Relaxed structures: amorphous SiO2/HfO2 with an oxide layer of 75% Be and 25% La

Each slab has the added oxide between SiO2 below and HfO2 above. Learned potentials melted, quenched and relaxed it. DFT then relaxed only its middle, for up to 12 steps.

A slab (Be6Hf24La2O105Si24), relaxed in r2SCAN:
161
Lattice="10.5 0 0 0 10.5 0 0 0 28" pbc="T T F"
O 4.412 6.795 5.127
O 7.144 5.593 5.228
O 6.762 8.245 5.266
O 9.366 8.758 5.275
O 7.743 0.365 5.461
O 1.712 7.989 5.457
Si 6.051 6.814 5.642
O 9.973 4.476 5.71
O 1.966 5.513 5.663
Si 2.872 6.86 5.848
Si 7.913 9.271 5.856
O 7.751 3.126 6.006
Si 8.308 4.665 6.032
O 5.55 1.588 6.137
Si 0.274 8.526 6.095
Si 7.18 1.645 6.336
Si 0.908 4.649 6.569
O 0.64 10.018 6.586
O 3.124 0.401 6.687
O 1.903 3.441 7.092
Si 4.538 0.977 7.255
O 5.881 6.712 7.254
O 10.245 7.582 7.295
O 8.402 5.485 7.429
O 3.268 7.054 7.425
O 7.734 9.245 7.504
Si 1.796 0.036 7.557
O 4.245 4.676 7.63
O 7.498 1.3 7.914
O 0.429 5.288 8.001
Si 4.544 6.226 8.012
Si 3.195 3.532 8.104
Si 9.655 6.299 8.08
O 5.365 10.351 8.105
O 4.045 2.17 8.213
O 1.057 1.199 8.452
Si 6.973 10.341 8.463
O 2.264 9.379 8.603
O 2.661 3.894 9.585
O 4.809 6.446 9.599
O 9.417 6.724 9.588
Be 0.624 1.163 9.87
Si 1.762 9.382 10.124
O 7.142 10.268 10.058
O 0.264 10.08 10.32
O 7.203 6.241 10.811
O 1.081 2.116 10.93
Si 5.614 6.015 10.941
O 2.83 10.276 10.94
Si 2.312 3.117 10.959
Si 8.725 6.695 11.023
O 1.659 8.026 11.011
O 3.764 2.202 11.238
O 6.522 2.101 11.391
O 5.214 4.542 11.425
Si 6.762 0.541 11.47
Be 9.971 9.343 11.452
O 8.83 8.234 11.587
Si 3.781 0.691 11.786
Be 5.42 3.063 11.873
O 9.477 5.668 12.044
O 5.235 10.466 11.993
O 2.237 4.132 12.187
O 5.146 6.951 12.213
O 7.874 0.008 12.514
Si 1.487 8.227 12.648
O 0.225 9.253 12.857
O 1.095 6.761 13.21
La 3.637 5.298 13.33
O 2.939 8.59 13.284
O 3.335 0.779 13.415
O 4.893 3.027 13.483
Si 10.128 6.042 13.495
Be 5.931 7.156 13.519
Hf 8.39 8.959 13.681
O 6.275 8.606 14.004
O 9.102 7.132 14.124
Hf 4.391 9.477 14.322
Si 4.041 2.032 14.373
O 0.039 4.814 14.485
O 5.788 6.031 14.53
O 2.857 2.751 15.204
O 8.943 10.019 15.225
O 4.864 0.85 15.252
O 2.599 6.085 15.438
O 3.421 8.928 15.928
Hf 1.327 4.689 15.965
Si 6.468 5.796 15.982
O 7.304 4.44 16.099
O 7.482 1.414 16.331
O 7.358 7.117 16.353
Si 8.818 0.526 16.481
Be 5.961 0.943 16.531
La 1.95 0.812 16.654
O 10.148 1.416 16.78
O 0.443 6.183 17.018
Hf 2.304 7.472 17.034
O 5.313 5.752 17.145
O 1.071 9.142 17.249
O 5.456 2.288 17.304
O 5.924 9.804 17.264
O 1.421 3.173 17.438
Hf 7.283 3.272 17.717
O 8.745 9.928 17.748
Hf 7.362 8.377 17.787
O 2.637 5.569 17.918
O 9.04 4.363 18.295
O 3.441 0.586 18.481
Be 2.134 4.18 18.545
O 3.673 7.77 18.525
O 8.395 1.966 18.727
Hf 10.221 2.517 18.786
O 8.954 7.644 18.826
Hf 4.44 5.696 18.871
Hf 10.091 5.959 18.85
Hf 10.389 9.27 18.864
Hf 4.721 9.517 18.9
Hf 4.574 2.201 19.04
O 0.654 0.673 19.277
O 3.485 3.866 19.261
O 6.087 4.054 19.267
O 6.15 7.877 19.296
O 0.95 7.599 19.385
O 5.861 0.654 19.524
O 0.836 4.29 19.469
O 4.898 2.42 21.046
O 10.152 2.418 21.022
O 4.897 5.919 21.045
O 10.151 5.917 21.022
O 4.897 9.418 21.046
O 10.15 9.418 21.022
O 2.18 2.412 21.231
O 7.425 2.421 21.229
O 2.179 5.913 21.229
O 7.424 5.918 21.23
O 2.18 9.414 21.231
O 7.422 9.419 21.232
Hf 1.066 0.663 21.51
Hf 6.31 0.67 21.527
Hf 1.065 4.163 21.507
Hf 6.31 4.169 21.528
Hf 1.065 7.664 21.507
Hf 6.31 7.668 21.527
Hf 3.645 2.412 22.629
Hf 8.902 2.418 22.61
Hf 3.644 5.913 22.627
Hf 8.902 5.917 22.609
Hf 3.646 9.413 22.629
Hf 8.901 9.417 22.609
O 2.497 0.662 23.05
O 4.94 0.667 23.002
O 7.754 0.671 23.044
O 10.193 0.668 22.977
O 2.498 4.163 23.045
O 4.941 4.167 23.003
O 7.756 4.17 23.046
O 10.196 4.165 22.978
O 2.497 7.662 23.045
O 4.941 7.664 23.002
O 7.755 7.668 23.044
O 10.194 7.668 22.976

A slab (Be6Hf24La2O105Si24), relaxed in r2SCAN:
161
Lattice="10.5 0 0 0 10.5 0 0 0 28" pbc="T T F"
O 4.008 6.889 5.269
O 0.987 2.714 5.407
O 1.86 5.415 5.395
O 1.375 8.033 5.453
O 0.278 0.039 5.599
O 5.607 4.732 5.639
O 6.736 7.254 5.654
O 9.162 8.438 5.807
Si 2.464 6.873 5.865
O 5.872 1.86 5.99
Si 0.933 4.253 6.028
Si 5.41 6.345 5.963
O 9.908 4.815 6.134
Si 0.179 8.973 6.106
Si 1.073 1.298 6.258
O 6.916 9.828 6.252
Si 7.649 8.38 6.444
O 2.594 0.757 6.48
Si 6.163 3.413 6.456
O 7.766 3.491 6.475
Si 6.219 0.589 6.987
Si 8.824 4.387 7.274
O 2.664 7.051 7.486
O 1.383 4.031 7.558
O 5.21 6.527 7.561
O 4.829 0.07 7.683
O 0.377 8.959 7.704
O 0.527 1.597 7.788
Si 3.307 0.58 7.935
O 5.564 3.476 7.957
O 8.032 5.595 7.954
O 7.292 1.156 8.099
O 7.77 8.082 8.055
Si 3.836 6.4 8.412
Si 0.557 3.048 8.537
O 9.531 3.603 8.515
O 3.46 4.846 8.535
O 3.392 2.081 8.557
Si 4.21 3.451 8.821
O 2.446 10.055 8.897
Si 7.987 6.812 8.988
Si 1.098 9.23 9.137
Si 7.051 0.272 9.574
O 9.448 6.718 9.597
O 4.231 7.3 9.716
O 5.946 9.53 9.711
O 1.315 7.779 9.855
O 8.374 9.991 10.023
O 1.102 3.213 10.052
O 6.822 6.966 10.104
O 4.775 3.415 10.34
Si 5.591 8.041 10.309
O 0.323 10.129 10.257
O 6.62 1.443 10.613
Si 0.112 7.023 10.649
Si 9.514 9.689 11.134
O 0.561 5.609 11.242
Si 5.489 2.351 11.316
Si 1.1 4.088 11.445
O 9.913 8.139 11.627
O 4.364 1.365 11.943
O 5.341 8.225 11.905
O 2.582 4.171 12.082
O 6.173 3.218 12.541
O 0.145 3.329 12.504
O 9.055 10.345 12.502
Be 3.219 5.442 12.597
O 2.813 6.935 12.624
Be 4.217 7.637 12.727
O 4.64 5.347 13.36
Hf 3.385 1.565 13.616
O 1.422 1.336 13.754
Si 5.453 3.96 13.784
Si 0.418 2.668 13.961
Be 2.593 7.644 14.016
La 6.447 9.569 14.179
O 4.185 7.951 14.276
O 4.296 3.045 14.423
La 10.138 9.834 14.446
O 4.251 0.123 14.537
O 9.616 1.949 14.498
O 1.456 8.107 14.866
O 1.178 3.706 14.95
O 6.299 4.538 15.026
O 8.906 8.015 15.05
O 7.841 0.345 15.187
Hf 4.923 6.294 15.291
Be 8.427 1.753 15.404
O 6.502 7.503 15.418
Be 4.126 10.085 15.953
Si 7.959 7.377 16.174
O 3.187 6.384 16.329
O 8.214 2.761 16.558
O 2.866 9.624 16.738
O 8.245 5.864 16.76
O 5.387 9.965 16.823
O 2.764 2.131 16.851
Hf 1.508 7.651 16.851
Hf 1.399 3.851 16.953
O 0.572 5.823 16.995
O 0.233 9.482 16.966
O 0.244 2.174 17.069
O 5.509 5.717 17.113
O 5.731 2.229 17.197
Hf 6.727 4.043 17.208
Hf 1.546 0.605 17.518
O 7.99 8.264 17.537
Be 6.321 0.683 17.666
O 7.974 0.589 18.185
O 2.933 4.238 18.232
Hf 9.156 2.314 18.362
Hf 4.127 2.383 18.436
Hf 9.524 5.723 18.392
Hf 4.038 5.995 18.443
O 2.75 7.687 18.476
Hf 4.186 9.347 18.487
Hf 9.254 9.447 18.454
O 8.115 4.114 18.684
O 0.145 4.049 18.794
O 10.359 7.597 18.844
O 2.876 0.588 18.923
O 5.355 4.076 18.944
O 0.025 0.609 18.967
O 5.388 0.584 18.995
O 5.257 7.671 18.957
O 4.149 2.354 20.577
O 9.4 2.358 20.566
O 4.149 5.854 20.577
O 9.403 5.86 20.563
O 4.146 9.361 20.578
O 9.399 9.368 20.563
O 1.431 2.359 20.769
O 6.677 2.356 20.771
O 1.432 5.856 20.765
O 6.677 5.859 20.763
O 1.429 9.36 20.77
O 6.675 9.359 20.764
Hf 0.317 4.107 21.048
Hf 0.318 7.608 21.046
Hf 0.315 0.611 21.051
Hf 5.561 0.608 21.06
Hf 5.564 4.107 21.057
Hf 5.563 7.608 21.058
Hf 8.154 5.859 22.148
Hf 8.152 9.359 22.149
Hf 2.901 2.355 22.163
Hf 8.155 2.357 22.154
Hf 2.9 5.853 22.161
Hf 2.899 9.357 22.164
O 4.197 0.607 22.539
O 9.448 0.611 22.526
O 4.197 4.103 22.533
O 9.448 4.109 22.519
O 4.198 7.606 22.534
O 9.45 7.611 22.516
O 1.753 0.609 22.584
O 7.007 0.606 22.582
O 1.753 4.108 22.584
O 7.008 4.111 22.579
O 1.756 7.605 22.579
O 7.009 7.61 22.577

A slab (Be6Hf24La2O105Si24), relaxed in r2SCAN:
161
Lattice="10.5 0 0 0 10.5 0 0 0 28" pbc="T T F"
O 7.545 0.778 5.18
O 10.329 0.141 5.296
O 1.851 8.677 5.408
O 4.796 1.503 5.524
O 2.401 5.958 5.626
O 2.276 0.732 5.674
O 6.737 3.185 5.692
Si 8.825 0.057 5.909
Si 6.364 1.635 5.937
O 4.416 7.71 5.909
O 8.548 8.969 5.903
Si 1.202 10.078 6.001
O 6.147 5.694 6.104
Si 2.773 7.508 6.061
O 2.776 3.269 6.184
Si 3.366 1.736 6.291
O 0.393 4.509 6.64
Si 2.027 4.667 6.594
Si 6.69 4.343 6.804
O 9.346 6.672 6.845
Si 5.548 6.995 6.865
Si 8.456 7.984 7.169
O 8.212 4.478 7.347
O 8.913 0.657 7.441
O 6.854 7.806 7.377
O 6.475 1.238 7.519
Si 9.656 5.201 7.456
O 0.888 9.844 7.592
O 2.497 7.604 7.661
O 3.584 1.217 7.806
O 5.593 3.934 7.947
O 2.55 5.073 8.082
O 4.798 6.534 8.226
Si 7.773 1.135 8.503
O 9.142 8.653 8.474
Si 3.217 6.475 8.572
Si 0.05 9.358 8.894
O 10.115 5.268 9.003
O 7.628 2.607 9.195
Si 6.119 3.266 9.332
Si 3.856 1.167 9.381
O 0.589 7.95 9.654
O 7.745 0.14 9.787
O 5.001 2.238 9.83
O 4.284 10.243 9.936
O 10.327 0.033 9.979
O 2.442 1.569 10.124
Si 0 6.466 10.142
O 3.161 6.687 10.174
O 6.249 4.51 10.329
Si 8.965 0.203 10.894
O 9.083 6.59 10.981
O 1.012 5.798 11.177
Be 3.922 9.673 11.274
O 8.919 1.652 11.618
O 4.598 8.317 11.573
Si 2.395 1.487 11.729
Si 3.691 6.968 11.704
Be 8.733 5.312 11.81
Si 6.008 4.802 11.892
La 7.181 8.009 11.868
O 8.809 9.552 11.965
O 9.789 4.088 12.062
O 4.769 5.803 12.099
O 2.934 0.019 12.292
O 0.88 1.728 12.314
O 3.311 2.676 12.29
Be 0.655 4.959 12.331
O 7.326 5.588 12.342
Si 9.919 2.512 12.535
O 5.848 3.423 12.677
O 2.72 7.083 13.012
Si 4.555 2.706 13.339
O 4.956 1.267 13.817
O 1.005 4.951 13.817
Be 4.061 0.039 13.968
O 9.772 2.444 14.135
O 4.765 9.154 14.113
O 7.498 8.089 14.152
O 0.099 8.054 14.275
O 3.98 3.772 14.425
La 0.819 10.248 14.376
O 8.716 5.532 14.555
Hf 1.713 6.741 14.764
O 2.873 0.294 15.093
Hf 10.131 4.254 15.189
Hf 5.774 7.99 15.186
O 5.435 5.94 15.327
Hf 9.097 7.206 15.39
Si 4.303 4.761 15.61
O 0.263 6.043 15.995
O 2.93 5.5 16.079
O 1.984 8.344 16.154
O 0.764 3.349 16.561
O 7.337 7.412 16.606
O 0.374 10.361 16.707
O 5.086 3.857 16.754
O 4.788 8.787 16.84
O 8.14 4.358 16.893
Hf 3.48 0.032 16.974
O 5.212 0.892 17.227
Hf 6.507 5.565 17.348
O 8.14 10.3 17.277
O 9.706 7.745 17.457
Si 9.666 0.221 17.714
Be 3.066 5.651 17.821
O 4.603 6.047 17.842
Be 6.622 0.408 17.947
Hf 1.15 8.328 17.966
O 2.963 1.77 18.052
O 9.8 1.734 18.243
Hf 4.926 2.65 18.375
Hf 1.276 3.077 18.38
Hf 7.988 8.384 18.432
Hf 8.355 3.212 18.495
O 2.503 6.983 18.473
O 6.825 1.828 18.595
Hf 4.523 7.86 18.594
O 2.912 9.507 18.699
O 2.831 4.339 18.761
O 6.468 4.265 18.944
O 6.575 7.011 18.87
O 6.387 9.634 18.926
O 10.064 4.219 18.988
O 9.966 9.676 18.956
O 1.2 3.144 20.576
O 4.702 3.144 20.573
O 8.204 3.146 20.571
O 1.194 8.395 20.568
O 4.703 8.394 20.568
O 8.213 8.396 20.568
O 1.201 0.423 20.762
O 4.702 0.419 20.764
O 8.204 0.422 20.759
O 1.199 5.67 20.764
O 4.7 5.669 20.765
O 8.201 5.672 20.76
Hf 6.454 9.807 21.05
Hf 2.948 4.555 21.058
Hf 6.451 4.556 21.055
Hf 9.949 4.553 21.056
Hf 2.949 9.808 21.051
Hf 9.952 9.803 21.053
Hf 1.201 1.889 22.158
Hf 4.702 1.891 22.155
Hf 8.204 1.889 22.153
Hf 1.198 7.142 22.152
Hf 4.701 7.141 22.152
Hf 8.203 7.141 22.151
O 2.951 3.184 22.531
O 6.453 3.183 22.526
O 9.947 3.181 22.529
O 2.947 8.435 22.519
O 6.454 8.434 22.52
O 9.952 8.433 22.531
O 2.951 0.743 22.579
O 6.453 0.742 22.578
O 9.951 0.738 22.581
O 2.949 5.995 22.58
O 6.451 5.994 22.578
O 9.948 5.99 22.58

A slab (Be6Hf24La2O105Si24), relaxed in r2SCAN:
161
Lattice="10.5 0 0 0 10.5 0 0 0 28" pbc="T T F"
O 3.939 5.173 5.189
O 6.318 6.711 5.166
O 8.316 8.392 5.345
O 1.421 1.264 5.42
O 9.181 1.003 5.486
O 1.202 4.577 5.484
O 3.978 0.631 5.621
O 0.269 9.429 5.621
O 8.992 4.563 5.683
O 10.44 6.802 5.692
O 5.67 9.144 5.653
O 6.534 1.057 5.845
Si 5.37 5.598 5.858
Si 6.825 8.054 5.927
Si 0.126 0.5 6.003
O 6.305 4.277 6.014
Si 2.709 4.539 6.077
Si 9.786 8.22 6.051
Si 10.389 5.257 6.165
Si 5.329 0.082 6.295
Si 2.78 1.459 6.289
O 3.137 3.019 6.374
Si 7.97 1.132 6.568
Si 7.769 4.099 6.672
O 8.038 2.604 7.203
O 4.993 6.322 7.258
O 2.613 5.385 7.461
O 0.086 0.824 7.616
O 7.034 8.044 7.556
O 9.595 8.329 7.666
O 8.042 10.459 7.679
O 2.591 0.856 7.79
O 10.423 5.112 7.8
O 5.168 0.045 7.918
O 7.86 4.992 8.022
Si 8.206 8.943 8.245
Si 3.793 6.082 8.302
Si 1.27 0.757 8.717
Si 9.235 4.966 8.892
O 3.468 7.432 9.099
Si 5.23 0.56 9.405
O 4.495 2.065 9.4
O 4.159 4.798 9.369
O 1.084 2.106 9.586
O 9.392 3.502 9.564
O 8.115 9.17 9.839
O 1.512 10.06 9.758
O 6.696 0.948 9.908
Si 4.106 3.413 10.097
O 9.03 5.952 10.162
O 4.616 9.789 10.152
O 9.28 1.014 10.376
Si 10.187 2.394 10.424
Si 4.08 8.261 10.409
Si 7.954 0.136 10.561
O 5.236 7.357 10.953
Si 2.066 10.062 11.309
O 2.844 8.61 11.424
O 3.015 0.845 11.63
O 3.815 3.328 11.629
Si 8.931 6.134 11.832
O 0.113 2.736 11.883
O 9.8 7.508 12.014
O 7.478 10.404 12.096
Be 5.886 6.817 12.164
O 7.366 6.369 12.369
O 0.89 10.073 12.358
Si 3.754 1.915 12.593
O 5.322 1.45 12.659
O 9.55 4.949 12.713
Be 10.154 3.576 13.039
Si 6.733 0.855 13.181
Hf 0.211 8.526 13.377
O 5.138 6.559 13.536
O 7.755 2.025 13.618
O 3.1 2.293 13.966
Be 6.7 6.073 13.986
O 9.488 9.913 14.305
O 10.434 2.867 14.459
O 6.988 4.62 14.507
O 1.805 7.837 14.506
O 6.481 10.455 14.523
Be 7.396 3.196 14.596
O 9.758 7.31 14.735
O 4.231 9.25 14.732
Hf 3.817 7.333 14.835
O 7.117 7.174 15.11
Hf 9.366 1.334 15.29
Hf 8.319 8.694 15.502
Si 5.233 10.154 15.601
O 2.573 5.684 15.655
La 1.949 2.974 15.796
O 7.958 2.658 15.993
Hf 0.742 6.703 16.054
O 4.499 0.864 16.373
La 8.036 5.371 16.428
O 8.479 10.436 16.603
O 0.28 1.453 16.714
O 10.41 4.969 16.698
O 6.15 9.334 16.713
O 4.321 7.447 16.799
O 9.426 7.79 16.998
O 4.937 4.659 17.166
Be 7.391 2.466 17.448
Hf 3.367 5.789 17.635
Be 7.267 10.364 17.614
O 1.494 6.749 17.902
O 6.637 1.248 17.959
O 2.201 4.168 18.065
O 7.553 3.789 18.209
O 2.527 1.294 18.299
O 6.951 6.532 18.312
Hf 4.596 1.165 18.431
Hf 5.646 8.115 18.464
Hf 0.657 1.175 18.727
Hf 0.466 4.815 18.735
O 7.423 9.178 18.739
Hf 5.956 4.667 18.866
Hf 9.14 8.245 18.885
O 10.278 2.943 19.178
O 4.654 9.814 19.196
O 10.137 9.946 19.196
O 4.792 2.98 19.308
O 9.717 6.343 19.328
O 4.522 6.411 19.259
O 0.721 1.169 20.935
O 5.972 1.169 20.938
O 0.722 4.678 20.933
O 5.972 4.674 20.937
O 0.723 8.176 20.934
O 5.972 8.175 20.937
O 3.444 1.179 21.131
O 8.694 1.18 21.131
O 3.445 4.678 21.132
O 8.693 4.678 21.129
O 3.444 8.177 21.13
O 8.696 8.177 21.13
Hf 4.559 2.929 21.424
Hf 9.807 2.93 21.42
Hf 4.559 6.429 21.421
Hf 9.81 6.428 21.418
Hf 4.56 9.928 21.42
Hf 9.81 9.928 21.418
Hf 1.974 1.175 22.52
Hf 7.224 1.176 22.521
Hf 1.973 4.677 22.519
Hf 7.224 4.677 22.522
Hf 1.974 8.176 22.519
Hf 7.226 8.176 22.521
O 0.681 2.929 22.889
O 3.121 2.927 22.947
O 5.931 2.927 22.895
O 8.372 2.929 22.947
O 0.68 6.429 22.891
O 3.121 6.427 22.945
O 5.931 6.431 22.893
O 8.373 6.426 22.945
O 0.68 9.928 22.891
O 3.121 9.927 22.944
O 5.932 9.928 22.893
O 8.372 9.927 22.944

A slab (Be6Hf24La2O105Si24), relaxed in r2SCAN:
161
Lattice="10.5 0 0 0 10.5 0 0 0 28" pbc="T T F"
O 1.486 5.811 5.13
O 1.448 0.438 5.424
O 2.027 2.975 5.386
O 0.643 8.482 5.487
O 9.312 0.175 5.805
O 3.98 1.221 5.802
Si 1.259 4.335 5.844
O 10.128 4.132 5.883
O 6.756 0.891 5.967
Si 1.515 7.2 6.04
O 5.111 9.277 6.048
Si 0.287 9.986 6.046
Si 2.407 1.551 6.12
O 3.102 7.544 6.253
Si 5.26 0.381 6.372
Si 8.188 0.898 6.779
Si 4.492 8.036 6.931
O 8.543 2.497 7.106
Si 9.067 4.085 7.139
O 7.865 5.227 7.06
O 5.612 6.841 7.127
O 1.867 4.511 7.347
O 0.76 6.857 7.446
O 0.387 9.993 7.669
O 2.063 1.444 7.75
Si 6.961 6.324 7.925
O 5.217 0.581 7.973
O 8.077 10.421 8.124
Si 0.943 5.465 8.267
O 10.018 4.666 8.39
O 7.754 7.709 8.358
O 4.125 8.691 8.388
Si 0.948 0.635 8.671
Si 7.715 9.157 9.068
Si 4.861 9.972 9.081
O 10.343 1.741 9.165
O 6.653 5.397 9.236
O 1.731 5.812 9.63
O 6.252 9.424 9.69
O 1.498 10.374 9.959
O 8.222 3.248 10.205
O 8.776 9.133 10.282
O 4.051 0.05 10.351
Si 9.56 2.353 10.478
Si 7.397 4.691 10.534
Si 2.622 0.101 11.079
Si 2.523 5.654 11.059
O 8.526 5.659 11.064
O 4.072 6.153 11.19
O 2.702 4.034 11.26
O 9.172 1.071 11.373
O 0.213 3.113 11.382
O 6.137 4.465 11.598
Si 8.941 10.004 11.638
O 2.441 1.562 11.78
Si 1.722 2.997 11.962
O 1.595 6.282 12.182
Si 5.244 5.691 12.252
O 2.427 9.589 12.305
La 9.902 6.67 12.421
O 10.197 9.276 12.353
O 7.543 9.928 12.479
O 6.275 6.843 12.615
Be 1.015 9.719 13.002
O 1.688 3.311 13.596
O 4.393 5.308 13.722
Be 6.203 7.856 13.696
O 9.708 4.455 13.97
O 4.771 8.362 14.065
Si 7.519 10.039 14.112
O 1.075 0.223 14.159
Be 0.222 3.351 14.268
La 3.734 10.452 14.341
O 8.901 0.235 14.489
O 7.437 8.452 14.524
O 9.991 7.346 14.628
O 6.257 0.411 14.66
O 7.511 3.106 14.848
Hf 3.294 3.99 14.867
Si 8.465 4.404 15.003
O 7.656 5.838 15.018
Si 10.326 0.694 15.072
O 4.443 2.406 15.114
O 2.141 8.424 15.094
O 10.355 2.271 15.241
O 2.036 5.871 15.203
Be 0.909 7.274 15.23
Be 8.543 7.386 15.233
Hf 3.838 7.106 15.253
Hf 6.37 2.035 16.045
O 5.511 7.153 16.536
O 3.915 9.816 16.525
O 10.434 10.448 16.527
O 8.963 4.432 16.583
O 3.938 4.891 16.564
O 1.864 3.535 16.651
O 0.676 7.358 16.901
O 8.428 7.452 16.865
O 7.579 0.504 17.14
O 6.364 3.977 17.09
Hf 7.062 5.891 17.103
Hf 1.773 9.198 17.111
O 2.245 0.829 17.209
O 3.067 7.398 17.182
Hf 1.902 5.636 17.305
Si 1.782 2.295 17.699
O 5.225 1.973 17.816
Be 7.049 9.799 17.978
Hf 4.143 0.371 18.268
Hf 9.385 0.456 18.293
O 0.286 2.249 18.308
Hf 4.702 4.089 18.349
Hf 9.447 3.934 18.442
Hf 9.726 7.461 18.372
Hf 4.618 7.612 18.425
O 0.319 5.479 18.525
O 5.64 9.403 18.453
O 0.276 9.236 18.594
O 5.668 5.866 18.71
O 2.96 2.486 18.841
O 8.283 5.706 18.845
O 8.243 9.262 18.85
O 8.367 2.261 18.898
O 3.117 5.535 18.902
O 3.002 9.196 18.894
O 4.223 0.479 20.523
O 9.47 0.488 20.511
O 4.227 3.981 20.521
O 9.471 3.986 20.515
O 4.227 7.473 20.526
O 9.474 7.483 20.516
O 1.696 0.474 20.707
O 6.942 0.489 20.715
O 1.696 3.973 20.709
O 6.944 3.991 20.72
O 1.7 7.473 20.714
O 6.945 7.485 20.718
Hf 2.812 2.225 21
Hf 8.058 2.238 21
Hf 2.814 5.722 21.004
Hf 8.06 5.737 21.004
Hf 2.813 9.225 21.005
Hf 8.057 9.238 20.998
Hf 0.223 0.476 22.095
Hf 5.474 0.484 22.109
Hf 0.224 3.974 22.098
Hf 5.473 3.984 22.111
Hf 0.225 7.474 22.1
Hf 5.475 7.481 22.113
O 1.372 2.223 22.522
O 4.18 2.233 22.478
O 6.622 2.235 22.531
O 9.43 2.234 22.471
O 1.369 5.721 22.523
O 4.177 5.725 22.486
O 6.622 5.737 22.537
O 9.428 5.732 22.477
O 1.367 9.224 22.523
O 4.176 9.231 22.484
O 6.619 9.235 22.528
O 9.427 9.238 22.469

A slab (Be6Hf24La2O105Si24), relaxed in r2SCAN:
161
Lattice="10.5 0 0 0 10.5 0 0 0 28" pbc="T T F"
O 3.78 10.468 5.182
O 1.109 0.936 5.261
O 6.567 9.819 5.441
O 9.047 0.356 5.471
O 8.426 7.992 5.599
Si 2.573 0.771 5.942
Si 8.095 9.594 5.973
Si 10.237 1.318 6.096
O 10.096 2.97 6.106
O 6.473 6.124 6.098
Si 5.128 10.182 6.106
O 3.135 2.263 6.28
O 8.878 5.301 6.345
Si 7.968 6.648 6.455
O 5.051 3.951 6.625
O 5.435 1.147 6.788
O 4.681 8.892 6.991
Si 4.541 2.48 7.076
Si 9.962 4.317 7.068
Si 5.628 5.337 7.248
O 0.673 5.413 7.348
O 2.347 10.496 7.377
O 8.275 9.634 7.586
O 10.433 0.871 7.651
O 2.32 7.533 7.766
O 4.578 6.407 7.856
O 7.896 7.128 8.024
Si 3.906 7.888 8.005
Si 0.96 6.769 8.241
O 10.276 7.886 8.229
O 6.603 4.826 8.447
Si 1.273 0.52 8.482
O 9.624 3.639 8.515
Si 8.754 8.41 8.538
O 4.354 2.448 8.683
O 1.853 1.863 9.193
O 4.128 8.331 9.533
O 1.049 10.01 9.694
O 1.108 6.275 9.756
Si 3.32 2.118 9.864
Si 6.726 4.682 10.047
Si 9.382 3.601 10.101
O 8.566 8.617 10.12
O 8.3 4.808 10.433
O 6.245 3.219 10.547
O 3.884 0.812 10.575
O 8.651 2.213 10.576
Be 1.079 5.166 10.744
O 3.177 3.353 10.881
O 0.109 4.005 11.036
O 6.061 5.813 11.018
Be 5.193 0.41 11.123
Si 4.06 8.467 11.113
Si 1.289 9.924 11.268
Si 7.271 2.335 11.497
O 2.533 8.886 11.546
O 5.259 9.424 11.559
O 6.518 0.915 11.741
Si 8.996 8.464 11.703
O 10.475 9.207 11.837
O 2.042 5.369 11.956
O 4.164 7.155 12.063
O 1.638 0.653 12.245
Si 2.969 4.085 12.299
O 9.485 7.01 12.266
Si 5.216 5.974 12.385
O 7.853 9.126 12.587
Be 6.523 9.874 12.561
O 7.606 3.163 12.816
O 4.412 4.663 12.807
La 1.395 7.296 13.169
La 8.773 4.987 13.263
O 2.368 3.206 13.488
O 6.18 6.354 13.657
Si 1.615 0.494 13.88
O 5.666 9.925 14.007
O 1.082 9.507 14.243
Be 4.098 9.695 14.446
O 0.536 1.508 14.467
O 0.895 5.432 14.467
O 3.118 0.495 14.638
O 3.625 8.283 14.83
Hf 1.007 3.376 14.928
O 9.544 3.824 15.161
Si 6.535 6.619 15.23
O 10.311 7.645 15.383
O 7.155 8.14 15.441
Be 0.276 9.093 15.423
Si 6.546 9.693 15.354
O 7.847 5.726 15.508
O 7.755 0.201 15.586
Be 0.681 6.308 15.752
O 5.36 6.417 16.367
O 2.103 6.509 16.541
O 5.358 9.719 16.531
O 1.887 2.628 16.562
O 4.747 2.231 16.708
Hf 3.203 1.074 16.813
Hf 3.548 7.82 16.767
O 10.317 9.689 16.787
Hf 8.815 4.371 16.999
O 10.26 5.841 16.978
O 2.621 9.589 16.999
Hf 9.012 7.686 17.087
O 9.624 2.44 17.193
Hf 8.803 0.613 17.288
O 6.942 4.002 17.64
O 7.874 9.178 17.881
O 7.852 6.357 18.031
O 7.134 1.069 18.313
Hf 5.712 2.569 18.348
Hf 5.983 5.871 18.363
O 1.987 0.977 18.496
Hf 0.795 2.682 18.456
Hf 1.16 6.073 18.498
Hf 1.125 9.558 18.488
Hf 6.047 9.733 18.478
O 1.939 4.298 18.637
O 5.047 7.795 18.624
O 2.256 7.8 18.724
O 10.155 7.83 18.765
O 4.641 0.715 18.864
O 4.79 4.336 18.944
O 9.841 4.265 18.906
O 10.015 0.6 18.957
O 0.659 2.532 20.544
O 5.912 2.533 20.55
O 0.663 6.028 20.542
O 0.661 9.53 20.544
O 5.915 9.529 20.548
O 5.912 6.034 20.55
O 3.387 2.535 20.746
O 8.633 2.533 20.738
O 3.385 6.036 20.744
O 8.635 6.036 20.737
O 3.384 9.537 20.746
O 8.636 9.533 20.738
Hf 4.501 0.785 21.037
Hf 9.75 0.785 21.026
Hf 4.501 4.287 21.035
Hf 9.749 4.284 21.024
Hf 4.499 7.787 21.036
Hf 9.751 7.784 21.025
Hf 1.913 2.534 22.13
Hf 7.167 2.532 22.132
Hf 1.913 6.032 22.131
Hf 7.168 6.034 22.131
Hf 1.911 9.533 22.132
Hf 7.169 9.531 22.132
O 0.621 0.784 22.499
O 5.874 0.783 22.507
O 0.62 4.285 22.498
O 5.873 4.287 22.507
O 0.619 7.784 22.499
O 5.873 7.789 22.506
O 3.06 0.785 22.561
O 8.316 0.783 22.553
O 3.061 4.284 22.558
O 8.314 4.284 22.55
O 3.059 7.784 22.559
O 8.316 7.782 22.555
